Relaxed point defects in TeInGaO6 (P321)

Each is one defect in a periodic cell, named by the atoms that it adds and removes. Nearby atoms may have rearranged, and its site needn't be the most stable one. Unless it was free, the lattice is the bulk crystal's, which may come from another functional.

One interstitial Ga atom (Ga10In9O54Te9, charge +1), loosely relaxed in r2SCAN:
82
Lattice="8.6647 0 -4.7122 -4.3324 7.5039 -4.7122 4.3324 7.5039 4.7122" pbc="T T T"
Te 4.332 7.551 -9.364
Ga 5.638 5.241 -7.086
Ga 1.749 7.479 -7.072
Ga 5.67 9.754 -7.076
O 4.333 4.116 -6.065
O 7.29 9.194 -6.071
O 7.166 4.419 -6.021
O 0.224 6.579 -6.044
O 1.423 9.157 -6.023
O 5.603 11.463 -5.955
O 2.989 6.641 -5.834
O 5.782 6.684 -5.795
O 4.361 9.016 -5.831
In 2.695 4.703 -4.752
Te 4.374 7.425 -4.767
In 7.102 2.77 -4.729
In -1.107 7.525 -4.677
In 7.565 7.518 -4.731
In 2.871 10.029 -4.719
In 7.09 12.262 -4.682
O 4.238 5.861 -3.682
O 7.305 0.857 -3.599
O 3.047 8.232 -3.621
O 5.742 8.163 -3.621
O -2.916 8.277 -3.592
O 8.644 13.431 -3.629
O 7.164 10.538 -3.463
O 1.351 10.979 -3.507
O 4.627 0.94 -3.397
O 2.877 3.099 -3.376
O 5.609 3.512 -3.419
O -1.405 5.796 -3.399
O 1.399 5.805 -3.395
O 7.322 5.787 -3.381
O 0.321 8.415 -3.444
O 8.944 8.406 -3.41
O 4.343 10.858 -3.4
O 5.715 13.326 -3.403
O 8.695 3.395 -3.341
Ga 5.651 5.289 -2.658
Te -0.004 4.994 -2.359
Ga 1.764 7.467 -2.363
Ga 5.636 9.715 -2.418
Te 0.028 9.989 -2.396
Te 8.669 10.007 -2.395
Te 4.337 12.484 -2.359
Ga 1.316 2.243 -2.326
Te 4.369 2.505 -2.334
Te 8.714 5.002 -2.277
Ga 10.42 7.527 -2.289
Ga 1.279 12.837 -2.014
O 1.449 9.194 -1.366
O 7.237 9.214 -1.358
O 2.954 1.73 -1.293
O 1.221 3.97 -1.289
O 4.453 4.203 -1.253
O 0.288 6.562 -1.286
O 10.039 9.191 -1.303
O 5.556 11.46 -1.316
O 0.039 11.604 -1.314
O 2.83 11.95 -1.275
O 7.16 4.345 -1.203
O 8.924 6.581 -1.22
O -0.036 1.6 -1.063
O 5.772 6.599 -1.059
O 2.985 6.655 -1.057
O 11.704 6.677 -1.081
O 4.292 9.093 -1.129
O 1.434 14.368 -1.031
In 2.62 4.771 0.002
Ga 5.81 4.978 0.023
Te 4.309 7.575 0.012
In 7.573 7.64 0.012
In 2.745 10.273 0.019
O 4.425 5.83 1.092
O 2.984 8.35 1.132
O 5.761 8.279 1.086
O 2.878 3.099 1.269
O 7.159 5.774 1.278
O 4.372 10.872 1.317
O 1.236 11.023 1.267
O 1.435 5.845 1.407

One interstitial Ga atom (Ga10In9O54Te9, charge +2, atomic moments summing to 0.9 μB), loosely relaxed in r2SCAN:
82
Lattice="8.6647 0 -4.7122 -4.3324 7.5039 -4.7122 4.3324 7.5039 4.7122" pbc="T T T"
Te 4.331 7.551 -9.366
Ga 5.64 5.241 -7.086
Ga 1.749 7.479 -7.073
Ga 5.668 9.752 -7.071
O 4.335 4.111 -6.07
O 7.296 9.202 -6.074
O 7.171 4.423 -6.017
O 0.218 6.577 -6.046
O 1.417 9.162 -6.025
O 5.595 11.466 -5.953
O 2.989 6.642 -5.833
O 5.783 6.684 -5.792
O 4.359 9.016 -5.826
In 2.694 4.701 -4.754
Te 4.374 7.425 -4.766
In 7.099 2.767 -4.731
In -1.108 7.526 -4.675
In 7.565 7.518 -4.731
In 2.867 10.026 -4.714
In 7.088 12.262 -4.683
O 4.233 5.862 -3.684
O 7.304 0.855 -3.602
O 3.051 8.233 -3.619
O 5.743 8.161 -3.621
O -2.918 8.279 -3.593
O 8.645 13.43 -3.634
O 7.168 10.538 -3.467
O 1.352 10.991 -3.502
O 4.624 0.941 -3.395
O 2.878 3.096 -3.375
O 5.601 3.505 -3.421
O -1.399 5.797 -3.395
O 1.403 5.807 -3.389
O 7.317 5.783 -3.367
O 0.324 8.428 -3.449
O 8.949 8.404 -3.414
O 4.339 10.863 -3.395
O 5.704 13.324 -3.403
O 8.688 3.398 -3.332
Ga 5.641 5.281 -2.666
Te -0.001 4.996 -2.355
Ga 1.767 7.469 -2.363
Ga 5.641 9.715 -2.421
Te 0.031 9.993 -2.399
Te 8.672 10.004 -2.4
Te 4.334 12.483 -2.357
Ga 1.314 2.244 -2.325
Te 4.366 2.504 -2.335
Te 8.706 4.999 -2.272
Ga 10.42 7.522 -2.292
Ga 1.285 12.838 -2.012
O 1.452 9.203 -1.375
O 7.241 9.215 -1.362
O 2.955 1.736 -1.293
O 1.222 3.972 -1.286
O 4.45 4.201 -1.258
O 0.295 6.566 -1.283
O 10.04 9.186 -1.309
O 5.552 11.46 -1.317
O 0.04 11.605 -1.325
O 2.835 11.95 -1.273
O 7.152 4.344 -1.203
O 8.915 6.573 -1.22
O -0.036 1.6 -1.064
O 5.759 6.607 -1.051
O 3 6.657 -1.05
O 11.705 6.675 -1.083
O 4.299 9.078 -1.122
O 1.433 14.37 -1.033
In 2.616 4.772 0.005
Ga 5.81 4.98 0.021
Te 4.316 7.567 0.011
In 7.576 7.644 0.011
In 2.752 10.271 0.02
O 4.424 5.846 1.08
O 2.998 8.337 1.126
O 5.755 8.269 1.077
O 2.884 3.104 1.271
O 7.158 5.775 1.283
O 4.375 10.874 1.321
O 1.242 11.019 1.265
O 1.427 5.84 1.411

One interstitial Te atom (Ga9In9O54Te10, charge +6), loosely relaxed in r2SCAN:
82
Lattice="8.6647 0 -4.7122 -4.3324 7.5039 -4.7122 4.3324 7.5039 4.7122" pbc="T T T"
Ga 5.608 9.701 -7.438
Ga 1.724 7.498 -7.193
Ga 5.638 5.234 -7.105
O 1.337 9.129 -6.157
O 4.276 4.112 -6.085
O 7.166 4.405 -6.061
O 0.303 6.568 -6.038
O 3 6.695 -5.904
O 7.036 9.253 -5.875
O 5.71 6.735 -5.785
O 5.684 11.454 -5.817
O 4.417 9.204 -5.733
In -1.087 7.448 -4.778
In 2.429 10.198 -4.76
In 7.008 2.763 -4.736
In 2.772 4.878 -4.697
In 7.578 7.282 -4.737
Te 4.269 7.395 -4.737
In 7.242 12.535 -4.744
Te 5.724 10.024 -4.514
O -2.841 8.196 -3.696
O 2.949 8.33 -3.716
O 5.717 8.319 -3.685
O 7.4 0.87 -3.607
O 2.739 3.058 -3.587
O 4.271 5.941 -3.574
O 8.693 13.516 -3.628
O 5.519 3.531 -3.473
O 7.138 10.735 -3.535
O 4.307 10.833 -3.542
O -1.417 5.745 -3.448
O 1.356 5.856 -3.441
O 8.794 8.409 -3.409
O 0.169 8.457 -3.381
O 1.176 11.046 -3.404
O 9.795 10.998 -3.433
O 5.714 13.265 -3.397
O 8.655 3.396 -3.336
O 7.187 5.761 -3.331
Te 4.283 2.46 -2.499
Te -0.006 4.967 -2.419
Ga 1.7 7.491 -2.373
Ga 10.386 7.484 -2.378
Ga 1.297 12.785 -2.367
Te 8.593 5.008 -2.319
Ga 5.568 5.215 -2.289
Te -0.01 10.041 -2.346
Te 8.657 9.959 -2.311
Te 4.345 12.488 -2.305
Ga 1.266 2.23 -2.248
O 2.914 1.682 -1.415
O 4.293 4.038 -1.381
O 10.057 9.147 -1.35
O 1.231 3.977 -1.344
O 0.26 6.531 -1.344
O 8.966 6.514 -1.251
O 1.29 9.141 -1.297
O 7.267 9.155 -1.292
O 5.644 11.532 -1.267
O 0.036 11.628 -1.302
O 2.873 11.834 -1.33
O 7.165 4.391 -1.24
O 1.408 14.294 -1.161
O 2.925 6.629 -1.13
O 5.673 6.721 -1.075
O 11.687 6.777 -1.133
O -0.048 1.652 -1.048
O 4.184 9.069 -1.039
Ga 5.757 9.876 -0.417
Te 0.049 0.055 -0.047
In 2.709 4.723 -0.049
In 7.507 7.338 -0.01
Te 4.223 7.432 -0.017
In 2.605 10.211 0.041
O 5.697 8.386 0.935
O 4.248 5.894 1.088
O 2.914 8.284 1.09
O 8.905 8.395 1.175
O 4.398 10.824 1.219
O 2.811 3.093 1.338
O 7.265 5.728 1.345
O 1.365 5.739 1.38

One interstitial Te atom (Ga9In9O54Te10, charge +4), loosely relaxed in r2SCAN:
82
Lattice="8.6647 0 -4.7122 -4.3324 7.5039 -4.7122 4.3324 7.5039 4.7122" pbc="T T T"
Te 4.327 7.536 -9.373
Ga 5.626 5.306 -7.092
Ga 1.603 7.386 -7.054
Ga 5.807 9.817 -7.056
O 4.351 4.135 -6.016
O 7.171 4.626 -5.982
O 1.274 9.109 -6.032
O 7.28 9.219 -5.956
O 5.605 11.522 -6.008
O 0.229 6.613 -5.879
O 5.752 6.786 -5.802
O 2.962 6.766 -5.738
O 4.4 9.121 -5.744
In 7.025 2.847 -5.088
In 2.729 4.78 -4.723
Te 4.398 7.462 -4.7
In 7.535 7.484 -4.654
In -1.14 7.624 -4.603
In 7.055 12.286 -4.648
Te 2.726 10.232 -4.184
O 7.224 0.832 -3.587
O 4.293 5.912 -3.611
O -2.978 8.329 -3.562
O 5.715 8.251 -3.583
O 8.578 13.482 -3.562
O 3.044 8.379 -3.49
O 2.786 3.097 -3.448
O 5.673 3.4 -3.409
O 8.709 3.428 -3.409
O -1.38 5.875 -3.374
O 0.349 8.533 -3.374
O 8.919 8.462 -3.424
O -1.397 10.594 -3.382
O 7.09 10.599 -3.375
O 7.253 5.82 -3.323
O 1.441 5.885 -3.346
O 1.294 11.082 -3.26
O 5.641 13.261 -3.299
O 4.259 10.84 -3.218
Te 4.219 2.491 -2.405
Te 8.618 10.033 -2.38
Ga 1.24 2.264 -2.338
In 7.259 2.453 -2.265
Te 0.032 5.088 -2.332
Te 8.727 5.106 -2.318
Ga 5.612 5.334 -2.314
Ga 10.437 7.544 -2.344
Ga 1.755 7.499 -2.22
Ga 5.66 9.683 -2.22
Te 0.012 10.021 -2.218
Te 4.263 12.549 -2.158
Ga 1.246 12.909 -2.222
O 4.388 4.103 -1.363
O 2.865 1.759 -1.297
O 1.22 4.031 -1.254
O 7.24 4.399 -1.289
O 0.28 6.649 -1.256
O 1.462 9.23 -1.276
O 7.269 9.207 -1.29
O 9.997 9.173 -1.337
O 0.013 11.663 -1.254
O 8.96 6.621 -1.233
O 5.517 11.485 -1.214
O 2.772 11.952 -1.182
O -0.075 1.607 -1.047
O 3.024 6.667 -1.038
O 5.738 6.748 -1.027
O 11.652 6.708 -1.027
O 4.286 9.082 -1.02
O 1.413 14.339 -0.995
In 2.763 4.747 -0.005
In 7.493 7.481 0.027
Te 4.342 7.504 0.071
In 2.755 10.273 0.105
O 4.291 5.907 1.139
O 3.005 8.354 1.146
O 5.729 8.251 1.15
O 1.416 5.876 1.33
O 8.853 8.393 1.313
O 1.229 11.053 1.333
O 7.235 5.762 1.416
O 4.313 10.928 1.411

One interstitial Te atom (Ga9In9O54Te10, charge +5, atomic moments summing to 0.9 μB), loosely relaxed in r2SCAN:
82
Lattice="8.6647 0 -4.7122 -4.3324 7.5039 -4.7122 4.3324 7.5039 4.7122" pbc="T T T"
Ga 5.619 9.716 -7.369
Ga 1.715 7.488 -7.185
Ga 5.643 5.238 -7.108
O 1.335 9.13 -6.156
O 7.187 4.412 -6.06
O 4.337 4.114 -6.031
O 0.292 6.581 -6.027
O 3 6.684 -5.907
O 7.125 9.224 -5.95
O 5.634 11.49 -5.934
O 5.719 6.733 -5.808
O 4.402 9.178 -5.735
Te 4.284 7.408 -4.761
In -1.109 7.465 -4.764
In 2.424 10.203 -4.765
In 7.202 12.511 -4.778
In 7.022 2.77 -4.737
In 2.786 4.867 -4.708
In 7.595 7.298 -4.746
Te 5.708 10.032 -4.387
O -2.868 8.215 -3.684
O 5.729 8.245 -3.662
O 2.961 8.325 -3.723
O 7.372 0.853 -3.611
O 2.737 3.057 -3.581
O 4.276 5.939 -3.6
O 8.67 13.487 -3.643
O 5.522 3.522 -3.476
O 4.215 10.86 -3.466
O 8.655 3.379 -3.37
O -1.41 5.757 -3.444
O 1.372 5.845 -3.448
O 7.2 5.759 -3.351
O 8.811 8.426 -3.406
O 0.205 8.458 -3.425
O 7.232 10.763 -3.43
O 1.168 11.045 -3.397
O 9.85 10.998 -3.399
O 5.688 13.25 -3.4
Te 4.283 2.462 -2.498
Te 0.002 4.97 -2.425
Ga 1.713 7.498 -2.397
Ga 10.375 7.483 -2.388
Te -0.031 10.015 -2.35
Ga 1.269 12.777 -2.35
Te 8.613 4.991 -2.335
Ga 5.585 5.217 -2.312
Te 8.678 9.972 -2.292
Te 4.308 12.501 -2.285
Ga 1.259 2.224 -2.239
O 2.91 1.684 -1.416
O 1.237 3.976 -1.353
O 4.292 4.047 -1.393
O 0.272 6.54 -1.362
O 7.158 4.391 -1.259
O 8.952 6.526 -1.278
O 1.317 9.142 -1.325
O 10.07 9.139 -1.335
O 7.276 9.168 -1.264
O 5.622 11.534 -1.252
O 0.018 11.614 -1.301
O 2.843 11.873 -1.285
O 1.393 14.299 -1.153
O -0.057 1.638 -1.053
O 2.932 6.629 -1.14
O 5.674 6.715 -1.075
O 11.676 6.764 -1.133
O 4.194 9.071 -1.041
Ga 5.759 9.879 -0.4
Te 0.034 0.046 -0.034
In 2.705 4.721 -0.047
In 7.511 7.333 -0.021
Te 4.224 7.431 -0.022
In 2.598 10.205 0.027
O 5.694 8.384 0.941
O 4.24 5.897 1.087
O 2.92 8.285 1.086
O 8.895 8.39 1.185
O 4.403 10.819 1.215
O 2.812 3.082 1.304
O 1.346 5.773 1.33
O 7.234 5.758 1.368

One interstitial In atom (Ga9In10O54Te9, charge +3), loosely relaxed in r2SCAN:
82
Lattice="8.6647 0 -4.7122 -4.3324 7.5039 -4.7122 4.3324 7.5039 4.7122" pbc="T T T"
Ga 5.596 9.723 -7.435
Ga 5.641 5.277 -7.074
Ga 1.747 7.487 -7.133
O 1.365 9.12 -6.079
O 7.177 9.164 -6.058
O 4.34 4.122 -6.031
O 7.161 4.462 -5.986
O 0.287 6.557 -6.022
O 5.688 11.595 -6.023
O 2.974 6.631 -5.833
O 5.715 6.745 -5.757
O 4.301 9.081 -5.825
In -1.099 7.457 -4.755
In 7.012 2.774 -4.729
In 2.716 4.715 -4.689
In 7.555 7.322 -4.702
Te 4.269 7.412 -4.706
In 5.781 10.036 -4.685
In 2.546 10.194 -4.719
In 7.22 12.493 -4.711
O -2.873 8.205 -3.698
O 2.954 8.311 -3.651
O 7.364 0.859 -3.632
O 4.247 5.891 -3.592
O 5.688 8.263 -3.573
O 8.668 13.524 -3.616
O 2.816 3.034 -3.448
O 8.647 3.424 -3.374
O 5.562 3.51 -3.399
O -1.408 5.796 -3.384
O 1.377 5.82 -3.395
O 0.237 8.429 -3.419
O 8.827 8.464 -3.447
O 7.181 10.758 -3.384
O 1.204 11.021 -3.394
O 5.708 13.277 -3.393
O 7.185 5.773 -3.306
O 4.316 10.792 -3.332
Ga 1.287 2.237 -2.377
Te 4.309 2.467 -2.403
Te -0.006 4.976 -2.358
Ga 10.353 7.515 -2.367
Te -0.013 9.991 -2.363
Te 8.665 10.026 -2.366
Te 8.622 5.03 -2.297
Ga 5.57 5.231 -2.285
Ga 1.728 7.479 -2.339
Te 4.311 12.493 -2.323
Ga 1.283 12.752 -2.342
Ga 5.55 9.675 -1.934
O 2.917 1.662 -1.363
O 10.034 9.185 -1.352
O 1.238 3.973 -1.31
O 4.345 4.057 -1.303
O 0.27 6.554 -1.302
O 8.902 6.601 -1.265
O 1.349 9.161 -1.315
O 7.254 9.216 -1.314
O -0.006 11.592 -1.308
O 2.825 11.909 -1.286
O 7.198 4.397 -1.213
O 5.525 11.467 -1.237
O -0.033 1.652 -1.074
O 2.957 6.636 -1.066
O 5.678 6.749 -1.057
O 11.658 6.755 -1.124
O 1.39 14.255 -1.124
O 4.135 9.018 -1.021
Te 0.029 0.061 -0.062
In 2.699 4.739 -0.023
In 7.48 7.466 0.039
In 2.672 10.252 0.043
Te 4.269 7.44 0.072
O 4.235 5.865 1.129
O 5.685 8.246 1.074
O 2.927 8.311 1.12
O 8.933 8.405 1.242
O 2.834 3.062 1.267
O 1.309 5.837 1.326
O 7.245 5.752 1.335
O 4.321 10.866 1.323
O 1.201 11.052 1.286

One interstitial In atom (Ga9In10O54Te9, charge +1), loosely relaxed in r2SCAN:
82
Lattice="8.6647 0 -4.7122 -4.3324 7.5039 -4.7122 4.3324 7.5039 4.7122" pbc="T T T"
Ga 5.565 9.717 -7.431
Ga 5.652 5.28 -7.07
Ga 1.747 7.481 -7.128
O 1.362 9.112 -6.068
O 4.366 4.134 -6.01
O 7.174 4.453 -5.992
O 0.282 6.553 -6.018
O 7.186 9.154 -6.046
O 5.684 11.622 -6.024
O 4.309 9.113 -5.863
O 2.955 6.611 -5.843
O 5.74 6.735 -5.77
In -1.1 7.454 -4.754
In 7.017 2.777 -4.725
In 2.714 4.703 -4.698
In 7.561 7.342 -4.704
Te 4.265 7.397 -4.705
In 5.778 10.046 -4.691
In 2.554 10.195 -4.718
In 7.219 12.491 -4.704
O -2.87 8.204 -3.704
O 7.364 0.858 -3.63
O 4.239 5.865 -3.577
O 2.931 8.314 -3.639
O 8.673 13.523 -3.612
O 5.711 8.292 -3.543
O 2.814 3.028 -3.444
O 8.641 3.434 -3.407
O 5.565 3.501 -3.39
O -1.403 5.791 -3.395
O 1.382 5.816 -3.404
O 0.232 8.423 -3.422
O 8.848 8.465 -3.439
O 7.188 10.755 -3.367
O 1.194 11.026 -3.402
O 5.703 13.288 -3.4
O 7.169 5.787 -3.318
O 4.295 10.794 -3.348
Ga 1.287 2.233 -2.379
Te 4.308 2.462 -2.394
Te 0.002 4.973 -2.366
Ga 10.35 7.518 -2.37
Te -0.018 9.991 -2.362
Te 8.614 5.041 -2.309
Ga 5.567 5.227 -2.282
Ga 1.726 7.482 -2.342
Te 8.68 10.03 -2.347
Te 4.305 12.488 -2.328
Ga 1.278 12.748 -2.342
Ga 5.571 9.646 -1.952
O 2.909 1.652 -1.361
O 1.248 3.969 -1.318
O 4.336 4.054 -1.293
O 0.278 6.552 -1.308
O 8.896 6.622 -1.275
O 1.355 9.16 -1.312
O 7.271 9.212 -1.277
O 10.06 9.184 -1.339
O -0.001 11.603 -1.303
O 2.813 11.905 -1.285
O 7.175 4.404 -1.223
O 5.524 11.448 -1.243
O -0.03 1.65 -1.082
O 2.952 6.637 -1.064
O 5.675 6.75 -1.058
O 11.653 6.756 -1.128
O 1.392 14.252 -1.129
O 4.141 9.021 -1.018
Te 0.028 0.057 -0.067
In 2.692 4.74 -0.014
In 7.48 7.464 0.044
In 2.671 10.251 0.039
Te 4.268 7.441 0.073
O 4.231 5.865 1.134
O 5.684 8.243 1.084
O 2.93 8.317 1.124
O 8.935 8.401 1.248
O 2.812 3.062 1.272
O 7.228 5.762 1.335
O 1.309 5.856 1.308
O 4.326 10.859 1.315
O 1.216 11.059 1.295

One interstitial In atom (Ga9In10O54Te9, charge +2, atomic moments summing to 0.9 μB), loosely relaxed in r2SCAN:
82
Lattice="8.6647 0 -4.7122 -4.3324 7.5039 -4.7122 4.3324 7.5039 4.7122" pbc="T T T"
Ga 5.576 9.717 -7.433
Ga 5.647 5.279 -7.071
Ga 1.747 7.485 -7.13
O 1.363 9.116 -6.072
O 4.353 4.13 -6.02
O 7.167 4.457 -5.989
O 0.286 6.552 -6.019
O 7.184 9.158 -6.048
O 5.685 11.612 -6.022
O 2.965 6.622 -5.837
O 5.727 6.741 -5.761
O 4.307 9.095 -5.844
In -1.098 7.455 -4.755
In 7.015 2.775 -4.726
In 2.712 4.707 -4.696
In 7.561 7.334 -4.703
Te 4.267 7.405 -4.706
In 5.779 10.044 -4.69
In 2.549 10.198 -4.718
In 7.22 12.491 -4.705
O -2.87 8.203 -3.701
O 7.366 0.859 -3.629
O 4.243 5.88 -3.585
O 2.943 8.312 -3.647
O 5.696 8.281 -3.556
O 8.671 13.523 -3.613
O 2.815 3.032 -3.446
O 8.643 3.429 -3.391
O 5.563 3.506 -3.395
O -1.405 5.794 -3.389
O 1.38 5.817 -3.401
O 0.235 8.426 -3.42
O 8.839 8.465 -3.441
O 7.183 10.753 -3.375
O 1.195 11.024 -3.399
O 5.707 13.284 -3.396
O 7.178 5.781 -3.314
O 4.302 10.797 -3.348
Ga 1.287 2.234 -2.378
Te 4.309 2.465 -2.398
Te -0.002 4.975 -2.362
Ga 10.352 7.517 -2.368
Te -0.017 9.991 -2.362
Te 8.673 10.028 -2.355
Te 8.618 5.036 -2.303
Ga 5.569 5.229 -2.284
Ga 1.727 7.481 -2.341
Te 4.309 12.488 -2.327
Ga 1.28 12.75 -2.341
Ga 5.563 9.651 -1.947
O 2.914 1.657 -1.362
O 1.243 3.971 -1.314
O 4.34 4.057 -1.298
O 0.274 6.553 -1.306
O 8.898 6.613 -1.271
O 1.353 9.161 -1.315
O 7.265 9.213 -1.292
O 10.049 9.186 -1.345
O -0.004 11.598 -1.304
O 2.819 11.906 -1.287
O 7.185 4.402 -1.22
O 5.525 11.452 -1.245
O -0.031 1.651 -1.078
O 2.954 6.637 -1.065
O 5.676 6.751 -1.059
O 11.655 6.755 -1.124
O 1.391 14.252 -1.126
O 4.139 9.02 -1.02
Te 0.029 0.059 -0.064
In 2.695 4.739 -0.017
In 7.48 7.464 0.043
In 2.672 10.252 0.04
Te 4.268 7.44 0.072
O 4.233 5.865 1.131
O 5.684 8.244 1.08
O 2.929 8.315 1.123
O 8.935 8.403 1.246
O 2.819 3.061 1.272
O 1.309 5.848 1.316
O 7.236 5.758 1.336
O 4.325 10.863 1.318
O 1.209 11.056 1.291

O in place of one Ga atom (Ga8In9O55Te9, charge +1, atomic moments summing to 1.7 μB), loosely relaxed in r2SCAN:
81
Lattice="8.6647 0 -4.7122 -4.3324 7.5039 -4.7122 4.3324 7.5039 4.7122" pbc="T T T"
Ga 5.648 5.283 -7.065
Ga 1.748 7.514 -7.102
Ga 5.63 9.72 -7.07
O 1.426 9.21 -6.092
O 7.254 9.154 -6.073
O 4.363 4.139 -6.043
O 7.268 4.505 -5.96
O 0.259 6.606 -6.047
O 5.558 11.481 -5.989
O 2.956 6.706 -5.769
O 5.766 6.754 -5.781
O 4.291 9.089 -5.822
Te 4.346 7.506 -4.757
In 2.727 10.329 -4.765
In 7.105 2.762 -4.721
In 2.747 4.728 -4.718
Te -4.305 7.491 -4.712
In -1.091 7.51 -4.693
In 7.508 7.598 -4.657
In 7.081 12.245 -4.726
O 7.336 0.826 -3.639
O 1.283 5.673 -3.561
O 4.27 5.959 -3.63
O -2.92 8.238 -3.63
O 5.667 8.287 -3.609
O 2.986 8.42 -3.636
O 8.628 13.419 -3.619
O 2.844 3.039 -3.451
O 5.58 3.542 -3.461
O 0.305 8.462 -3.477
O 8.691 3.393 -3.387
O 7.282 5.851 -3.39
O 8.941 8.415 -3.385
O 7.195 10.558 -3.442
O 4.33 10.88 -3.38
O 1.254 11.032 -3.424
O 5.738 13.316 -3.388
O -1.386 5.834 -3.322
Te 4.35 2.507 -2.409
Te 0.046 4.915 -2.437
Ga 5.627 5.275 -2.398
Ga 5.639 9.777 -2.352
Te 0.029 9.957 -2.401
Te 8.689 10.019 -2.372
Ga 1.298 12.759 -2.356
Ga 1.337 2.208 -2.318
Te 8.685 5.007 -2.347
Ga 10.427 7.492 -2.327
Te 4.335 12.513 -2.345
O 1.706 7.166 -1.679
O 4.346 4.134 -1.363
O -0.024 11.631 -1.39
O 2.964 1.705 -1.34
O 1.286 3.963 -1.33
O 7.159 4.484 -1.319
O 8.946 6.578 -1.284
O 7.266 9.209 -1.341
O 10.088 9.2 -1.337
O 5.571 11.477 -1.304
O 2.849 11.967 -1.277
O 0.479 6.525 -1.152
O -0.025 1.569 -1.089
O 2.813 6.545 -1.119
O 11.677 6.666 -1.094
O 5.663 6.768 -1.111
O 4.251 9.057 -1.106
O 1.261 9.33 -1.122
O 1.417 14.248 -1.094
In 2.749 4.616 0.048
In 7.548 7.495 -0.015
Te 4.376 7.55 0.05
In 2.736 10.29 -0.014
O 4.261 5.917 1.025
O 2.954 8.297 1.04
O 5.762 8.246 1.1
O 2.823 3.018 1.308
O 1.435 5.805 1.347
O 7.253 5.793 1.311
O 8.944 8.433 1.252
O 1.276 11.04 1.319
O 4.302 10.758 1.358

O in place of one Ga atom (Ga8In9O55Te9, charge -1), loosely relaxed in r2SCAN:
81
Lattice="8.6647 0 -4.7122 -4.3324 7.5039 -4.7122 4.3324 7.5039 4.7122" pbc="T T T"
Te 4.337 7.504 -9.414
Ga 5.617 5.238 -7.062
Ga 1.748 7.501 -7.072
Ga 5.608 9.745 -7.055
O 0.226 6.624 -6.061
O 1.409 9.19 -6.06
O 7.189 9.19 -6.072
O 4.301 4.117 -6.044
O 7.147 4.416 -5.998
O 5.527 11.479 -5.963
O 5.734 6.749 -5.832
O 2.953 6.711 -5.726
O 4.231 9.081 -5.694
In 7.606 7.503 -4.789
In 7.069 2.761 -4.727
In 2.687 4.731 -4.696
Te 4.397 7.443 -4.705
In 2.676 10.275 -4.688
In 7.069 12.256 -4.729
In -1.094 7.497 -4.639
O 4.333 5.851 -3.67
O 7.32 0.835 -3.612
O 1.175 5.647 -3.634
O 5.786 8.225 -3.642
O -2.956 8.262 -3.612
O 8.587 13.433 -3.608
O 0.271 8.557 -3.523
O 7.157 10.561 -3.454
O 2.835 3.035 -3.443
O 8.659 3.375 -3.355
O 5.578 3.503 -3.415
O 7.265 5.807 -3.361
O 8.889 8.387 -3.366
O 4.305 10.883 -3.384
O 1.249 11.054 -3.398
O 5.719 13.325 -3.389
O -1.473 5.808 -3.348
O 3.206 8.312 -3.316
Te 4.325 2.494 -2.381
Te 0.004 5.022 -2.355
Ga 5.639 5.258 -2.35
Ga 10.406 7.504 -2.357
Ga 5.623 9.746 -2.4
Te 0 9.984 -2.358
Te 8.644 10.002 -2.382
Ga 1.26 12.78 -2.357
Ga 1.278 2.25 -2.344
Te 8.654 5 -2.319
O 2.405 7.521 -2.338
Te 4.313 12.517 -2.338
O 3.192 6.702 -1.431
O -0.091 11.724 -1.429
O 2.927 1.684 -1.347
O 1.275 3.973 -1.321
O 4.332 4.124 -1.338
O 7.15 4.437 -1.275
O 8.936 6.568 -1.261
O 7.239 9.221 -1.33
O 10.055 9.189 -1.343
O 5.576 11.493 -1.348
O 2.83 11.976 -1.274
O 0.286 6.463 -1.209
O -0.051 1.574 -1.077
O 11.645 6.699 -1.088
O 5.767 6.781 -1.097
O 1.178 9.372 -1.082
O 1.393 14.261 -1.078
O 4.334 9.159 -1.047
In 2.697 4.695 0.009
In 7.539 7.512 0.002
Te 4.379 7.565 -0.022
In 2.698 10.288 -0.005
O 4.241 5.929 0.963
O 2.932 8.277 0.994
O 5.732 8.234 1.12
O 2.797 3.086 1.314
O 7.232 5.802 1.321
O 8.942 8.436 1.263
O 1.198 11.033 1.298
O 1.409 5.806 1.363
O 4.241 10.797 1.416
